Relaxed structures: NaGeBiTe3

One point defect at a time was put into NaGeBiTe3: Bi vacancy; Ge interstitial; Bi interstitial. The perfect cell has 24 atoms. Its lattice was held, and the atoms relaxed.

NaGeBiTe3 (P3m1), relaxed in r2SCAN:
{"group": "P3m1", "cell": {"a": 4.374, "c": 11.26}, "sites": [["Bi", "1b", "1/3", "2/3", 0.653], ["Ge", "1c", "2/3", "1/3", 0.3137], ["Na", "1a", 0, 0, 0.9986], ["Te", "1a", 0, 0, 0.488], ["Te", "1b", "1/3", "2/3", 0.1845], ["Te", "1c", "2/3", "1/3", 0.82]]}

A neutral Bi vacancy in NaGeBiTe3 (P3m1), 24-atom cell, spin-polarized, relaxed in r2SCAN:
{"group": "P3m1", "cell": {"a": 8.749, "c": 11.26}, "sites": [["Bi", "3d", 0.0046, 0.5023, 0.3392], ["Ge", "1c", "2/3", "1/3", 0.646], ["Ge", "3d", 0.1698, 0.3395, 0.6852], ["Na", "1b", "1/3", "2/3", 0.0168], ["Na", "3d", 0.3284, 0.1642, 0.0015], ["Te", "1a", 0, 0, 0.8098], ["Te", "1b", "1/3", "2/3", 0.5108], ["Te", "1c", "2/3", "1/3", 0.1765], ["Te", "3d", 0.0007, 0.5003, 0.8138], ["Te", "3d", 0.1604, 0.3209, 0.1903], ["Te", "3d", 0.3464, 0.1732, 0.5233]]}

A neutral Bi vacancy in NaGeBiTe3 (P3m1), 24-atom cell, spin-polarized, relaxed in PBEsol:
{"group": "P3m1", "cell": {"a": 8.64, "c": 11.134}, "sites": [["Bi", "3d", 0.0038, 0.5019, 0.3406], ["Ge", "1c", "2/3", "1/3", 0.6555], ["Ge", "3d", 0.1682, 0.3365, 0.6788], ["Na", "1b", "1/3", "2/3", 0.0227], ["Na", "3d", 0.3277, 0.1638, 0.9986], ["Te", "1a", 0, 0, 0.8072], ["Te", "1b", "1/3", "2/3", 0.5146], ["Te", "1c", "2/3", "1/3", 0.177], ["Te", "3d", 0.1555, 0.311, 0.1941], ["Te", "3d", 0.3424, 0.1712, 0.5241], ["Te", "3d", 0.5006, 0.0012, 0.8114]]}

A neutral Ge interstitial in NaGeBiTe3 (P3m1), 24-atom cell, relaxed in r2SCAN:
{"group": "P3m1", "cell": {"a": 8.749, "c": 11.26}, "sites": [["Bi", "1a", 0, 0, 0.3709], ["Bi", "3d", 0.0107, 0.5054, 0.3495], ["Ge", "1a", 0, 0, 0.0496], ["Ge", "1c", "2/3", "1/3", 0.6965], ["Ge", "3d", 0.1668, 0.3336, 0.6794], ["Na", "1b", "1/3", "2/3", 0.0018], ["Na", "3d", 0.3806, 0.1903, 0.9965], ["Te", "1a", 0, 0, 0.8074], ["Te", "1b", "1/3", "2/3", 0.5221], ["Te", "1c", "2/3", "1/3", 0.1932], ["Te", "3d", 0.0025, 0.5012, 0.8146], ["Te", "3d", 0.1658, 0.3315, 0.1797], ["Te", "3d", 0.3337, 0.1668, 0.5193]]}

A neutral Ge interstitial in NaGeBiTe3 (P3m1), 24-atom cell, relaxed in PBEsol:
{"group": "P3m1", "cell": {"a": 8.64, "c": 11.134}, "sites": [["Bi", "1a", 0, 0, 0.369], ["Bi", "3d", 0.0094, 0.5047, 0.3523], ["Ge", "1a", 0, 0, 0.0541], ["Ge", "1c", "2/3", "1/3", 0.6903], ["Ge", "3d", 0.1666, 0.3332, 0.678], ["Na", "1b", "1/3", "2/3", 0.9993], ["Na", "3d", 0.3818, 0.1909, 0.9938], ["Te", "1a", 0, 0, 0.8075], ["Te", "1b", "1/3", "2/3", 0.5258], ["Te", "1c", "2/3", "1/3", 0.1943], ["Te", "3d", 0.0045, 0.5022, 0.8125], ["Te", "3d", 0.1661, 0.3323, 0.1807], ["Te", "3d", 0.336, 0.168, 0.5222]]}

A neutral Bi interstitial in NaGeBiTe3 (P3m1), 24-atom cell, spin-polarized, relaxed in r2SCAN:
25
Lattice="8.7487 0 0 -4.3743 7.5766 0 0 0 11.2602" pbc="T T T"
Na -2.187 6.029 0.644
Te 2.187 1.203 1.97
Te 0.119 4.922 2.044
Te 4.255 4.922 2.044
Te 6.562 1.093 2.315
Bi 0.034 2.431 3.993
Bi 4.341 2.431 3.993
Bi 2.187 6.121 3.958
Bi -2.187 6.207 3.965
Te 6.562 3.719 5.76
Te -4.328 7.524 5.824
Te -0.047 7.524 5.824
Te 2.187 3.656 5.888
Ge 2.187 1.014 7.466
Ge 6.562 1.156 7.626
Ge 0.036 5.023 7.657
Ge 4.339 5.023 7.657
Te -2.187 6.261 9.014
Te 0.019 2.519 9.063
Te 4.356 2.519 9.063
Te 2.187 6.264 9.129
Bi 6.562 3.064 11.008
Na 4.697 0.198 11.219
Na 8.426 0.198 11.219
Na 2.187 3.683 11.184

A neutral Bi interstitial in NaGeBiTe3 (P3m1), 24-atom cell, spin-polarized, relaxed in PBEsol:
25
Lattice="8.6399 0 0 -4.32 7.4824 0 0 0 11.1341" pbc="T T T"
Na -2.16 6.121 0.696
Te 2.16 1.262 2.013
Te 0.09 4.823 1.992
Te 4.23 4.823 1.992
Te 6.48 1.107 2.178
Bi -2.16 6.13 3.948
Bi 2.16 6.052 3.911
Bi 0.01 2.402 3.954
Bi 4.31 2.402 3.954
Te 6.48 3.666 5.766
Te -0.031 7.401 5.785
Te 4.351 7.401 5.785
Te 2.16 3.603 5.85
Ge 2.16 1.047 7.43
Ge 6.48 1.137 7.537
Ge 0.018 4.935 7.534
Ge 4.302 4.935 7.534
Te -2.16 6.144 8.947
Te 0.02 2.436 8.958
Te 4.3 2.436 8.958
Te 2.16 6.141 8.993
Na 4.646 0.147 11.022
Na 8.314 0.147 11.022
Bi 6.48 3.193 10.957
Na 2.16 3.64 11.021
